Relaxed structures from a DFT study of the basal 30° Shockley partial in SiC (P63mc)

They can include metastable forms and reference structures, such as a clean host or a free molecule. Learned potentials proposed many of the starting structures, and made any amorphous part.

A clean dipole's atoms and cell (222 C and 222 Si atoms, net moment 3 μB), relaxed in r2SCAN:
444
Lattice="19.0513 -20.119 -0.8867 18.294 20.119 0.7693 0 0 6.1553" pbc="T T T"
Si 17.633 -17.276 0.021
C 21.214 -2.829 0.049
Si 19.429 -2.2 0.031
C 14.015 -0.331 -0.044
C 19.341 -0.309 -0.046
C 24.671 -0.284 -0.043
C 17.697 -15.384 0.087
C 23.028 -15.427 0.118
Si 15.927 -14.752 0.118
Si 21.249 -14.785 0.099
C 21.284 -12.9 0.136
Si 19.506 -12.26 0.137
C 21.289 -7.865 0.146
Si 17.732 -7.233 0.139
C 17.71 -5.341 0.103
C 23.042 -5.336 0.14
Si 15.936 -4.726 0.109
Si 21.259 -4.714 0.104
C 15.895 -2.839 0.057
Si 14.124 -2.22 0.069
Si 24.789 -2.172 0.075
C 15.954 -12.867 0.161
Si 24.853 -12.289 0.177
Si 14.18 -12.238 0.207
C 19.517 -10.368 0.15
C 24.861 -10.39 0.182
C 14.188 -10.349 0.22
Si 21.297 -9.752 0.152
Si 26.64 -9.75 0.225
Si 15.963 -9.742 0.178
C 15.958 -7.857 0.162
C 26.639 -7.855 0.231
Si 12.41 -7.244 0.211
Si 23.067 -7.229 0.165
C 12.402 -5.351 0.166
Si 10.633 -4.754 0.223
Si 26.613 -4.675 0.215
C 10.625 -2.859 0.179
C 26.592 -2.796 0.152
Si 10.637 -9.75 0.299
C 10.637 -7.864 0.275
Si 28.417 -7.193 0.301
C 28.41 -5.286 0.332
Si 8.89 -2.172 0.331
Si 7.098 -7.243 0.373
C 7.121 -5.341 0.363
Si 32 -4.657 0.425
Si 5.347 -4.747 0.473
C 32.043 -2.766 0.486
Si 30.233 -2.086 0.453
C 5.396 -2.866 0.55
Si 3.642 -2.226 0.628
C 35.788 -0.305 0.648
C 30.583 -0.264 0.655
Si 34.022 0.343 0.669
C 3.775 -0.344 0.764
Si 7.356 0.176 0.783
Si 2.007 0.303 0.787
C 34.157 2.231 0.803
C 2.131 2.191 0.893
Si 3.921 2.807 0.925
Si 30.681 2.889 0.911
C 30.698 4.787 0.95
C 7.552 2.067 0.988
C 28.919 2.416 1.076
Si 7.567 5.275 1.101
Si 28.92 5.372 1.05
C 7.581 7.172 1.108
C 28.928 7.263 1.067
Si 27.156 7.871 1.14
C 27.154 9.764 1.138
Si 9.347 2.713 1.211
C 9.351 4.621 1.207
C 25.393 4.749 1.192
Si 23.627 5.355 1.25
C 12.93 7.201 1.246
C 23.607 7.243 1.224
Si 11.147 7.831 1.197
C 11.148 9.736 1.187
Si 12.927 10.383 1.234
Si 23.607 10.369 1.214
C 23.616 12.257 1.21
C 23.673 2.217 1.346
Si 25.432 2.856 1.269
C 14.732 4.706 1.317
C 20.082 4.726 1.309
Si 12.941 5.309 1.282
Si 18.304 5.345 1.317
C 18.279 7.231 1.286
Si 16.499 7.86 1.279
Si 21.834 7.863 1.258
C 16.493 9.754 1.269
C 21.829 9.755 1.252
Si 18.274 10.376 1.275
C 12.93 12.279 1.252
C 18.282 12.263 1.287
Si 14.715 12.913 1.286
Si 20.063 12.884 1.274
C 14.734 14.809 1.33
C 20.094 14.776 1.308
Si 18.319 15.407 1.342
C 12.999 2.162 1.354
C 18.361 2.199 1.394
Si 14.786 2.817 1.369
Si 20.134 2.833 1.372
C 18.383 17.292 1.414
Si 16.611 17.932 1.43
C 18.514 -17.911 1.545
C 11.354 -0.377 1.493
C 16.678 -0.314 1.495
C 22.005 -0.303 1.491
C 27.198 -0.3 1.487
Si 13.122 0.29 1.474
Si 18.449 0.314 1.479
Si 23.778 0.331 1.473
Si 20.294 -17.292 1.555
C 20.357 -15.403 1.626
Si 18.583 -14.769 1.632
C 20.372 -5.34 1.647
Si 18.594 -4.719 1.634
C 13.258 -2.856 1.633
C 18.548 -2.832 1.582
C 23.894 -2.817 1.618
Si 16.77 -2.206 1.579
Si 22.102 -2.193 1.579
C 15.048 -15.362 1.656
C 18.616 -12.883 1.673
C 23.96 -12.925 1.703
Si 22.178 -12.275 1.682
Si 16.84 -12.249 1.697
C 16.851 -10.358 1.712
C 22.189 -10.381 1.692
Si 23.968 -9.755 1.715
Si 18.627 -9.746 1.691
C 13.296 -7.857 1.745
C 18.621 -7.86 1.68
C 23.962 -7.866 1.715
Si 15.071 -7.237 1.701
Si 20.397 -7.232 1.678
C 15.055 -5.347 1.66
C 25.72 -5.323 1.745
Si 13.286 -4.741 1.688
Si 23.933 -4.701 1.68
Si 11.499 -2.253 1.677
Si 27.493 -2.132 1.7
C 13.296 -12.851 1.753
C 11.524 -10.352 1.829
C 27.53 -10.392 1.773
Si 13.299 -9.743 1.767
C 29.309 -7.843 1.847
Si 9.753 -7.253 1.822
Si 25.74 -7.217 1.756
C 9.761 -5.362 1.783
C 7.979 -7.862 1.9
C 31.093 -5.285 1.945
Si 8.011 -4.737 1.884
Si 29.305 -4.629 1.897
C 8.036 -2.824 1.899
C 29.309 -2.716 1.939
C 34.751 -2.807 2.062
Si 6.274 -2.259 2.091
Si 32.969 -2.149 2.059
C 2.753 -2.843 2.158
C 33.123 -0.273 2.183
Si 36.687 0.319 2.207
Si 31.336 0.402 2.234
C 6.439 -0.39 2.293
C 1.108 -0.323 2.305
Si 4.675 0.286 2.327
C 31.529 2.268 2.42
Si 33.286 2.865 2.365
C 4.818 2.161 2.458
Si 6.628 2.736 2.526
Si 31.575 5.385 2.486
C 6.664 4.637 2.614
C 28.04 4.772 2.6
Si 4.879 5.305 2.561
Si 29.813 7.875 2.593
Si 28.055 2.844 2.663
Si 26.279 5.366 2.706
C 10.253 7.175 2.727
C 26.266 7.254 2.695
Si 8.474 7.822 2.662
Si 24.495 7.866 2.75
C 24.492 9.758 2.745
Si 10.256 10.377 2.717
Si 26.268 10.369 2.686
C 10.266 2.073 2.806
C 26.3 2.244 2.809
C 12.039 4.663 2.819
C 22.742 4.734 2.806
Si 10.25 5.277 2.754
Si 20.97 5.349 2.836
C 15.607 7.224 2.818
C 20.945 7.236 2.806
Si 13.824 7.849 2.79
Si 19.169 7.861 2.82
C 13.82 9.749 2.778
C 19.163 9.754 2.813
Si 15.602 10.381 2.806
Si 20.942 10.37 2.796
C 15.607 12.271 2.822
C 20.95 12.256 2.802
Si 12.037 12.928 2.788
Si 17.392 12.897 2.833
Si 22.728 12.874 2.763
C 22.755 14.763 2.785
Si 20.986 15.39 2.849
C 15.687 2.19 2.926
C 21.023 2.205 2.921
Si 12.08 2.767 2.865
Si 17.466 2.829 2.92
Si 22.79 2.84 2.878
C 17.412 4.72 2.864
Si 15.628 5.338 2.852
C 17.42 14.789 2.873
Si 15.64 15.428 2.882
C 14.015 -0.331 3.034
C 19.341 -0.309 3.032
C 24.668 -0.284 3.031
Si 10.451 0.194 3.001
Si 15.785 0.307 3.018
Si 21.113 0.318 3.015
Si 26.461 0.377 3.019
Si 19.283 17.912 2.967
Si 17.634 -17.276 3.098
C 15.895 -2.839 3.135
C 21.214 -2.829 3.127
Si 14.124 -2.22 3.147
Si 19.43 -2.2 3.109
C 17.697 -15.384 3.165
C 23.028 -15.427 3.195
Si 15.927 -14.752 3.196
Si 21.249 -14.785 3.176
C 15.954 -12.867 3.238
C 21.284 -12.9 3.213
Si 19.506 -12.26 3.215
C 19.517 -10.368 3.228
Si 21.297 -9.752 3.229
C 15.958 -7.858 3.239
C 21.289 -7.865 3.223
Si 17.732 -7.233 3.216
Si 23.067 -7.229 3.243
C 12.402 -5.351 3.244
C 17.71 -5.341 3.18
C 23.042 -5.336 3.218
Si 15.936 -4.726 3.187
Si 21.259 -4.714 3.182
C 26.591 -2.798 3.23
Si 24.789 -2.172 3.153
Si 24.853 -12.289 3.254
Si 14.18 -12.239 3.285
C 24.861 -10.39 3.26
C 14.188 -10.35 3.298
Si 26.64 -9.75 3.303
Si 15.963 -9.742 3.256
C 26.639 -7.855 3.309
Si 12.41 -7.244 3.288
Si 10.633 -4.754 3.301
Si 26.613 -4.676 3.292
C 10.625 -2.859 3.257
Si 10.637 -9.749 3.377
C 10.637 -7.864 3.353
Si 28.417 -7.193 3.379
C 7.121 -5.341 3.44
C 28.41 -5.286 3.41
Si 8.89 -2.172 3.409
Si 7.098 -7.243 3.451
Si 32.002 -4.658 3.503
Si 30.238 -2.073 3.538
Si 5.347 -4.747 3.55
C 5.396 -2.866 3.628
C 32.043 -2.774 3.564
Si 3.642 -2.226 3.706
C 30.555 -0.265 3.735
C 35.788 -0.306 3.725
Si 34.022 0.342 3.748
C 3.775 -0.344 3.842
Si 7.356 0.176 3.861
Si 2.007 0.303 3.864
C 34.158 2.23 3.881
C 2.131 2.191 3.971
Si 3.921 2.807 4.002
Si 30.644 2.883 3.993
C 30.703 4.786 4.027
C 7.552 2.067 4.065
Si 28.925 5.361 4.127
C 28.927 7.258 4.145
C 28.922 2.353 4.155
Si 7.567 5.275 4.178
C 7.581 7.172 4.186
Si 27.156 7.87 4.217
C 27.154 9.763 4.216
Si 9.347 2.713 4.288
Si 25.428 2.858 4.346
C 9.351 4.621 4.285
C 25.394 4.75 4.27
Si 23.627 5.356 4.328
C 12.93 7.201 4.324
C 23.607 7.243 4.302
Si 11.147 7.831 4.275
Si 21.834 7.863 4.336
C 11.148 9.736 4.265
C 16.493 9.754 4.347
C 21.829 9.755 4.33
Si 12.927 10.383 4.311
Si 23.607 10.369 4.292
C 12.93 12.28 4.33
C 23.616 12.257 4.288
C 12.999 2.162 4.432
C 23.671 2.217 4.424
Si 14.786 2.817 4.447
Si 20.134 2.833 4.45
C 14.732 4.706 4.394
C 20.082 4.726 4.387
Si 12.941 5.309 4.359
Si 18.304 5.345 4.395
C 18.279 7.232 4.364
Si 16.499 7.86 4.357
Si 18.274 10.376 4.353
C 18.281 12.263 4.365
Si 14.715 12.912 4.364
Si 20.063 12.884 4.352
C 14.735 14.807 4.408
C 20.094 14.776 4.386
Si 18.319 15.407 4.42
C 18.361 2.2 4.472
C 18.384 17.292 4.491
Si 16.611 17.931 4.508
C 18.514 -17.911 4.623
Si 20.294 -17.292 4.633
C 11.354 -0.377 4.57
C 16.678 -0.314 4.572
C 22.006 -0.303 4.57
C 27.228 -0.3 4.562
Si 13.122 0.29 4.552
Si 18.449 0.314 4.557
Si 23.779 0.33 4.551
C 15.048 -15.362 4.734
C 20.357 -15.403 4.704
Si 18.583 -14.769 4.71
C 15.055 -5.347 4.738
C 20.371 -5.34 4.724
Si 18.594 -4.719 4.711
C 13.258 -2.856 4.711
C 18.548 -2.832 4.66
C 23.894 -2.817 4.696
Si 16.77 -2.206 4.657
Si 22.102 -2.194 4.657
C 13.296 -12.851 4.832
C 18.616 -12.884 4.751
C 23.96 -12.925 4.781
Si 22.178 -12.275 4.76
Si 16.84 -12.249 4.775
C 16.851 -10.358 4.789
C 22.189 -10.381 4.77
Si 23.968 -9.755 4.793
Si 13.299 -9.743 4.845
Si 18.627 -9.746 4.769
C 13.296 -7.857 4.823
C 18.621 -7.86 4.758
C 23.962 -7.865 4.792
Si 15.071 -7.237 4.779
Si 20.397 -7.232 4.755
Si 25.74 -7.217 4.834
C 25.721 -5.322 4.823
Si 13.286 -4.741 4.765
Si 23.933 -4.701 4.758
Si 11.499 -2.253 4.754
Si 27.494 -2.119 4.773
C 11.524 -10.352 4.906
C 27.53 -10.392 4.851
C 29.309 -7.843 4.925
Si 9.753 -7.253 4.9
C 9.761 -5.362 4.861
C 7.979 -7.862 4.978
C 31.093 -5.287 5.023
Si 8.011 -4.737 4.962
Si 29.306 -4.63 4.974
C 8.036 -2.824 4.977
C 29.308 -2.721 5.016
C 34.751 -2.806 5.14
Si 32.968 -2.148 5.132
C 2.753 -2.843 5.235
Si 6.274 -2.259 5.169
C 33.124 -0.271 5.263
Si 36.687 0.319 5.285
Si 31.334 0.403 5.28
C 6.439 -0.39 5.371
C 1.108 -0.323 5.383
Si 4.675 0.286 5.405
Si 33.287 2.866 5.44
C 4.818 2.161 5.536
C 31.531 2.269 5.492
Si 6.628 2.736 5.604
Si 4.879 5.305 5.638
Si 31.575 5.385 5.558
Si 28.056 2.843 5.681
C 6.664 4.637 5.691
C 28.04 4.771 5.688
Si 8.474 7.822 5.739
Si 29.813 7.875 5.669
Si 10.25 5.277 5.832
Si 26.279 5.366 5.787
C 10.253 7.175 5.804
C 26.266 7.254 5.773
Si 24.495 7.866 5.827
C 24.492 9.758 5.823
Si 10.256 10.377 5.795
Si 26.268 10.369 5.764
Si 22.728 12.874 5.841
C 10.266 2.073 5.884
C 26.303 2.244 5.884
Si 12.08 2.767 5.943
C 12.039 4.663 5.897
C 17.412 4.72 5.941
C 22.742 4.734 5.884
Si 15.628 5.338 5.93
Si 20.97 5.349 5.913
C 15.607 7.224 5.896
C 20.945 7.236 5.884
Si 13.824 7.849 5.867
Si 19.169 7.861 5.898
C 13.82 9.749 5.856
C 19.163 9.754 5.89
Si 15.602 10.381 5.884
Si 20.942 10.37 5.874
C 15.607 12.271 5.9
C 20.95 12.256 5.88
Si 12.037 12.928 5.866
Si 17.392 12.897 5.911
C 22.755 14.763 5.863
Si 20.986 15.39 5.927
C 15.687 2.19 6.004
C 21.023 2.205 5.999
Si 17.466 2.829 5.998
Si 22.789 2.84 5.956
C 17.42 14.789 5.951
Si 15.64 15.429 5.959
Si 19.283 17.912 6.044
Si 10.451 0.194 6.079
Si 15.785 0.307 6.096
Si 21.113 0.318 6.093
Si 26.465 0.378 6.066

The stacking fault alone (8 C and 8 Si atoms), relaxed in r2SCAN:
16
Lattice="2.6653 0 1.5388 -0.8884 20.1549 -1.5388 0 0 3.0777" pbc="T T T"
Si 1.555 2.832 0.769
C 1.555 4.721 0.769
Si -0.222 5.352 0.769
C -0.222 7.247 0.769
Si 1.555 7.871 0.769
C 1.555 9.759 0.769
Si 1.555 12.909 0.769
C 1.555 14.798 0.769
Si -0.222 15.429 0.769
C -0.222 17.323 0.769
Si 1.555 17.953 0.769
C 1.555 19.847 0.769
Si 0.666 0.317 2.308
C 0.666 2.206 2.308
Si 0.666 10.39 2.308
C 0.666 12.285 2.308

A clean dipole's atoms and cell (222 C and 222 Si atoms), relaxed in r2SCAN:
444
Lattice="19.0546 -20.1065 -0.8334 18.2502 20.1065 0.7374 0 0 6.1553" pbc="T T T"
C 19.351 -0.308 -0.057
Si 19.417 -2.2 0.038
Si 17.621 -17.267 0.081
C 17.684 -15.377 0.137
C 17.702 -5.339 0.12
Si 15.924 -4.722 0.12
Si 21.242 -4.713 0.132
C 15.892 -2.838 0.057
C 21.205 -2.826 0.065
Si 14.114 -2.217 0.064
Si 24.782 -2.158 0.1
C 23.013 -15.414 0.177
Si 21.241 -14.778 0.154
Si 15.921 -14.743 0.161
C 15.945 -12.863 0.194
C 21.272 -12.89 0.183
Si 19.497 -12.254 0.178
Si 24.841 -12.285 0.228
Si 14.174 -12.236 0.232
C 14.179 -10.351 0.24
C 19.506 -10.362 0.185
C 24.846 -10.378 0.231
Si 15.953 -9.737 0.203
Si 21.284 -9.747 0.191
C 15.95 -7.856 0.182
C 21.277 -7.858 0.181
Si 12.403 -7.234 0.224
Si 17.72 -7.229 0.163
Si 23.051 -7.226 0.209
C 12.396 -5.349 0.173
C 23.028 -5.331 0.183
Si 10.622 -4.732 0.229
C 10.618 -2.856 0.176
Si 10.634 -9.737 0.311
Si 26.622 -9.744 0.279
C 10.633 -7.86 0.287
C 26.621 -7.839 0.29
Si 26.613 -4.63 0.296
C 26.602 -2.675 0.254
Si 8.889 -2.077 0.327
Si 7.102 -7.22 0.387
Si 28.394 -7.184 0.361
C 7.121 -5.326 0.377
C 28.387 -5.263 0.4
Si 5.348 -4.734 0.495
Si 31.968 -4.654 0.485
Si 30.202 -2.056 0.536
C 5.384 -2.861 0.58
C 31.992 -2.766 0.553
Si 3.636 -2.22 0.658
C 35.701 -0.303 0.697
C 30.448 -0.239 0.713
Si 33.936 0.345 0.726
C 3.744 -0.34 0.8
Si 1.988 0.303 0.814
C 34.091 2.228 0.829
Si 7.344 0.151 0.856
C 2.107 2.192 0.907
Si 3.907 2.802 0.941
Si 30.596 2.878 0.917
C 30.661 4.77 0.949
C 7.526 2.064 1.008
C 28.885 2.293 1.034
Si 28.893 5.346 1.033
C 28.882 7.236 1.049
C 25.383 4.731 1.149
Si 7.551 5.261 1.102
C 7.562 7.169 1.107
Si 27.117 7.864 1.11
C 27.111 9.751 1.114
Si 9.328 2.684 1.204
Si 25.421 2.849 1.199
C 9.332 4.61 1.199
Si 23.608 5.35 1.212
C 12.906 7.193 1.237
C 23.581 7.231 1.196
Si 11.122 7.818 1.192
Si 21.805 7.858 1.235
C 11.121 9.732 1.185
C 21.797 9.747 1.235
Si 12.898 10.373 1.23
Si 23.572 10.368 1.195
C 23.577 12.25 1.195
C 12.987 2.157 1.338
C 23.674 2.208 1.302
Si 20.118 2.831 1.343
C 14.715 4.701 1.301
C 20.066 4.721 1.28
Si 12.915 5.294 1.269
Si 18.281 5.341 1.296
C 18.255 7.226 1.268
Si 16.471 7.853 1.266
C 16.462 9.749 1.26
Si 18.241 10.37 1.264
C 12.897 12.276 1.253
C 18.242 12.256 1.279
Si 14.681 12.904 1.283
Si 20.025 12.879 1.263
C 14.691 14.801 1.331
C 20.044 14.768 1.301
Si 18.274 15.399 1.337
C 11.372 -0.383 1.438
Si 13.109 0.282 1.445
Si 23.801 0.334 1.437
C 18.354 2.197 1.374
Si 14.764 2.81 1.353
C 18.322 17.284 1.411
Si 16.554 17.921 1.429
C 16.683 -0.314 1.481
C 22.035 -0.304 1.471
Si 18.444 0.313 1.465
C 18.493 -17.899 1.608
Si 20.282 -17.283 1.62
C 13.258 -2.858 1.63
C 18.543 -2.831 1.588
C 23.89 -2.812 1.642
Si 16.759 -2.205 1.579
Si 22.091 -2.195 1.591
C 15.038 -15.357 1.7
C 20.343 -15.392 1.681
Si 18.575 -14.761 1.682
C 18.605 -12.876 1.714
Si 22.169 -12.268 1.729
Si 16.833 -12.241 1.731
C 16.841 -10.354 1.739
C 22.177 -10.37 1.734
Si 18.617 -9.74 1.723
C 18.611 -7.856 1.707
Si 15.061 -7.232 1.719
Si 20.384 -7.229 1.711
C 15.049 -5.346 1.671
C 20.362 -5.336 1.674
Si 13.276 -4.734 1.694
Si 18.58 -4.717 1.652
Si 23.917 -4.699 1.719
Si 11.49 -2.249 1.667
C 13.289 -12.855 1.781
C 23.946 -12.914 1.755
C 11.519 -10.351 1.841
C 27.51 -10.38 1.827
Si 13.292 -9.735 1.785
Si 23.956 -9.747 1.762
C 13.29 -7.856 1.76
C 23.951 -7.849 1.76
Si 9.75 -7.235 1.834
Si 25.727 -7.201 1.813
C 9.756 -5.355 1.79
C 25.713 -5.286 1.814
C 7.978 -7.856 1.913
C 29.283 -7.83 1.904
Si 8.013 -4.694 1.897
C 8.038 -2.795 1.905
Si 27.438 -2.061 1.875
C 31.054 -5.267 2.006
Si 29.271 -4.612 1.965
C 29.255 -2.674 2.025
C 34.692 -2.799 2.117
Si 6.275 -2.245 2.122
Si 32.916 -2.142 2.116
C 2.738 -2.84 2.186
C 1.077 -0.321 2.331
C 33.01 -0.266 2.258
Si 36.623 0.319 2.252
Si 31.222 0.413 2.265
C 6.397 -0.383 2.356
Si 4.657 0.284 2.367
C 31.469 2.265 2.426
Si 33.233 2.864 2.385
C 4.793 2.164 2.477
Si 6.614 2.723 2.545
Si 31.527 5.373 2.483
Si 28.055 2.797 2.567
C 6.645 4.634 2.618
C 28.019 4.713 2.601
Si 4.867 5.297 2.565
Si 29.769 7.871 2.572
C 26.327 2.139 2.701
Si 10.228 5.258 2.746
Si 26.262 5.356 2.667
C 10.231 7.169 2.721
C 26.238 7.237 2.663
Si 8.454 7.812 2.661
Si 24.464 7.86 2.721
C 24.455 9.747 2.724
Si 10.231 10.368 2.716
Si 26.227 10.37 2.664
Si 22.689 12.872 2.75
Si 26.514 0.222 2.813
C 10.247 2.052 2.793
Si 12.051 2.745 2.849
Si 22.77 2.838 2.831
C 12.02 4.652 2.807
C 17.396 4.716 2.843
C 22.724 4.724 2.765
Si 15.605 5.33 2.836
Si 20.946 5.346 2.806
C 15.584 7.218 2.805
C 20.92 7.229 2.783
Si 13.796 7.837 2.78
Si 19.141 7.857 2.802
C 13.791 9.742 2.773
C 19.131 9.747 2.8
Si 15.57 10.374 2.799
Si 20.908 10.366 2.781
C 20.911 12.248 2.79
C 15.57 12.266 2.819
Si 12.005 12.923 2.79
Si 17.355 12.89 2.826
C 22.708 14.756 2.776
Si 20.942 15.385 2.843
Si 10.415 0.137 2.937
C 15.678 2.188 2.909
C 21.016 2.2 2.89
Si 17.449 2.825 2.9
C 17.371 14.783 2.87
Si 15.596 15.422 2.881
C 14.021 -0.331 3.009
C 19.352 -0.309 3.018
C 24.713 -0.315 3.003
Si 15.777 0.304 3.001
Si 21.116 0.318 2.994
Si 19.23 17.903 2.963
C 15.892 -2.838 3.135
C 21.21 -2.825 3.14
Si 14.114 -2.217 3.142
Si 19.419 -2.2 3.114
Si 17.623 -17.265 3.158
C 17.686 -15.376 3.215
Si 21.24 -14.778 3.231
Si 15.923 -14.743 3.238
Si 17.72 -7.229 3.241
C 17.702 -5.339 3.198
Si 15.924 -4.722 3.198
Si 21.245 -4.713 3.209
Si 24.756 -2.196 3.195
C 23.013 -15.415 3.254
C 15.945 -12.862 3.272
C 21.272 -12.89 3.261
Si 19.497 -12.253 3.256
Si 24.841 -12.284 3.306
Si 14.175 -12.232 3.31
C 19.506 -10.361 3.262
C 24.846 -10.377 3.308
C 14.179 -10.348 3.318
Si 15.954 -9.736 3.281
Si 21.285 -9.746 3.269
C 15.95 -7.855 3.26
C 21.279 -7.857 3.259
Si 12.403 -7.234 3.302
Si 23.053 -7.223 3.286
C 12.396 -5.349 3.251
C 23.034 -5.325 3.26
Si 10.622 -4.732 3.306
C 10.618 -2.856 3.253
Si 10.634 -9.738 3.39
Si 26.621 -9.742 3.357
C 10.634 -7.86 3.365
C 26.618 -7.833 3.368
Si 28.396 -7.187 3.437
Si 26.598 -4.669 3.378
C 26.561 -2.781 3.363
Si 8.889 -2.077 3.405
Si 7.102 -7.221 3.465
C 7.12 -5.326 3.455
C 28.387 -5.271 3.479
Si 5.348 -4.734 3.573
Si 31.959 -4.642 3.562
C 31.977 -2.734 3.627
Si 30.188 -2.067 3.612
C 5.384 -2.861 3.658
Si 3.636 -2.22 3.736
C 35.716 -0.303 3.771
C 30.191 -0.143 3.819
Si 33.958 0.345 3.793
C 3.743 -0.34 3.878
Si 7.344 0.151 3.934
Si 1.986 0.303 3.892
C 34.095 2.229 3.906
C 2.106 2.192 3.985
Si 3.907 2.802 4.019
Si 30.627 2.868 3.989
C 30.638 4.75 4.027
C 7.526 2.064 4.085
C 28.897 2.078 4.14
Si 28.886 5.374 4.106
C 28.886 7.251 4.123
C 28.9 0.568 4.159
Si 25.414 2.838 4.239
C 25.374 4.725 4.205
Si 7.551 5.26 4.18
C 7.562 7.169 4.185
Si 27.116 7.868 4.189
C 27.111 9.753 4.193
Si 9.328 2.684 4.282
C 9.332 4.609 4.277
Si 12.915 5.294 4.346
Si 23.604 5.349 4.284
C 12.906 7.193 4.315
C 18.255 7.226 4.346
C 23.58 7.23 4.272
Si 11.122 7.819 4.269
Si 16.471 7.853 4.343
Si 21.805 7.858 4.313
C 11.121 9.732 4.263
C 16.462 9.748 4.338
C 21.796 9.747 4.313
Si 12.898 10.373 4.306
Si 18.241 10.37 4.341
Si 23.572 10.368 4.272
C 12.896 12.275 4.328
C 23.577 12.25 4.273
Si 20.025 12.879 4.341
C 12.987 2.157 4.415
C 23.667 2.205 4.367
Si 14.764 2.81 4.43
Si 20.119 2.83 4.422
C 14.715 4.701 4.378
C 20.067 4.72 4.359
Si 18.281 5.34 4.374
C 18.243 12.256 4.356
Si 14.678 12.908 4.36
C 14.684 14.811 4.407
C 20.045 14.768 4.379
Si 18.275 15.399 4.415
C 11.371 -0.383 4.516
C 27.626 -0.161 4.51
Si 13.109 0.282 4.523
Si 18.445 0.313 4.543
Si 23.786 0.335 4.501
C 18.355 2.197 4.452
C 18.324 17.283 4.488
Si 16.557 17.922 4.506
C 16.684 -0.314 4.558
C 22.024 -0.305 4.552
C 18.492 -17.899 4.686
Si 20.281 -17.283 4.698
C 15.049 -5.347 4.749
Si 18.58 -4.716 4.729
C 13.258 -2.858 4.707
C 18.545 -2.83 4.666
C 23.876 -2.813 4.738
Si 11.49 -2.249 4.745
Si 16.76 -2.205 4.656
Si 22.084 -2.195 4.673
C 15.039 -15.355 4.774
C 20.343 -15.392 4.759
Si 18.575 -14.761 4.76
C 18.605 -12.876 4.792
C 23.946 -12.914 4.833
Si 22.168 -12.269 4.807
Si 16.833 -12.242 4.809
C 16.841 -10.354 4.816
C 22.177 -10.37 4.811
Si 18.617 -9.74 4.801
Si 23.955 -9.748 4.84
C 13.29 -7.857 4.838
C 18.611 -7.856 4.785
C 23.951 -7.85 4.839
Si 15.061 -7.232 4.797
Si 20.384 -7.229 4.788
C 20.363 -5.336 4.751
Si 13.275 -4.734 4.771
Si 23.913 -4.7 4.807
C 13.289 -12.855 4.853
C 11.519 -10.353 4.921
C 27.51 -10.38 4.903
Si 13.292 -9.736 4.864
Si 9.749 -7.235 4.911
Si 25.725 -7.202 4.9
C 9.756 -5.355 4.868
C 25.709 -5.29 4.908
Si 27.544 -2.097 4.86
C 7.978 -7.855 4.991
C 29.284 -7.829 4.983
Si 8.013 -4.694 4.974
Si 29.292 -4.634 5.042
C 8.038 -2.795 4.982
C 31.066 -5.282 5.083
C 29.299 -2.73 5.098
C 34.693 -2.801 5.192
Si 6.275 -2.245 5.2
Si 32.918 -2.147 5.198
C 2.738 -2.84 5.264
C 33.039 -0.271 5.298
Si 36.62 0.32 5.332
C 6.397 -0.383 5.433
C 1.075 -0.321 5.411
Si 4.658 0.284 5.444
Si 31.284 0.409 5.392
C 31.474 2.266 5.509
Si 33.237 2.867 5.461
C 4.793 2.164 5.555
Si 6.614 2.723 5.623
C 28.023 4.744 5.643
Si 4.867 5.297 5.643
Si 31.527 5.373 5.563
Si 28.04 2.847 5.701
C 6.645 4.634 5.696
Si 26.257 5.348 5.733
C 26.233 7.232 5.739
Si 8.454 7.812 5.738
Si 29.768 7.868 5.653
Si 26.226 10.371 5.742
C 26.276 2.289 5.784
C 22.731 4.723 5.845
Si 10.228 5.258 5.823
C 10.231 7.169 5.799
Si 24.463 7.86 5.799
C 24.455 9.747 5.802
Si 10.231 10.369 5.794
Si 22.689 12.872 5.827
Si 26.454 0.481 5.891
C 10.247 2.052 5.87
Si 12.051 2.745 5.927
Si 22.78 2.836 5.911
C 12.02 4.652 5.884
C 17.395 4.716 5.921
Si 15.604 5.33 5.913
Si 20.949 5.345 5.885
C 15.583 7.219 5.883
C 20.921 7.228 5.861
Si 13.796 7.838 5.858
Si 19.141 7.856 5.88
C 13.79 9.743 5.851
C 19.131 9.747 5.877
Si 15.57 10.374 5.875
Si 20.908 10.366 5.858
C 20.911 12.248 5.868
C 15.569 12.267 5.894
Si 12.01 12.918 5.867
Si 17.355 12.89 5.903
C 17.371 14.782 5.946
C 22.708 14.756 5.854
Si 20.942 15.385 5.92
Si 10.415 0.137 6.015
C 15.678 2.188 5.987
C 21.021 2.201 5.969
Si 17.448 2.825 5.978
Si 15.596 15.42 5.959
Si 19.229 17.903 6.041
C 14.021 -0.331 6.087
C 24.733 -0.273 6.055
Si 15.777 0.304 6.079
Si 21.115 0.319 6.074
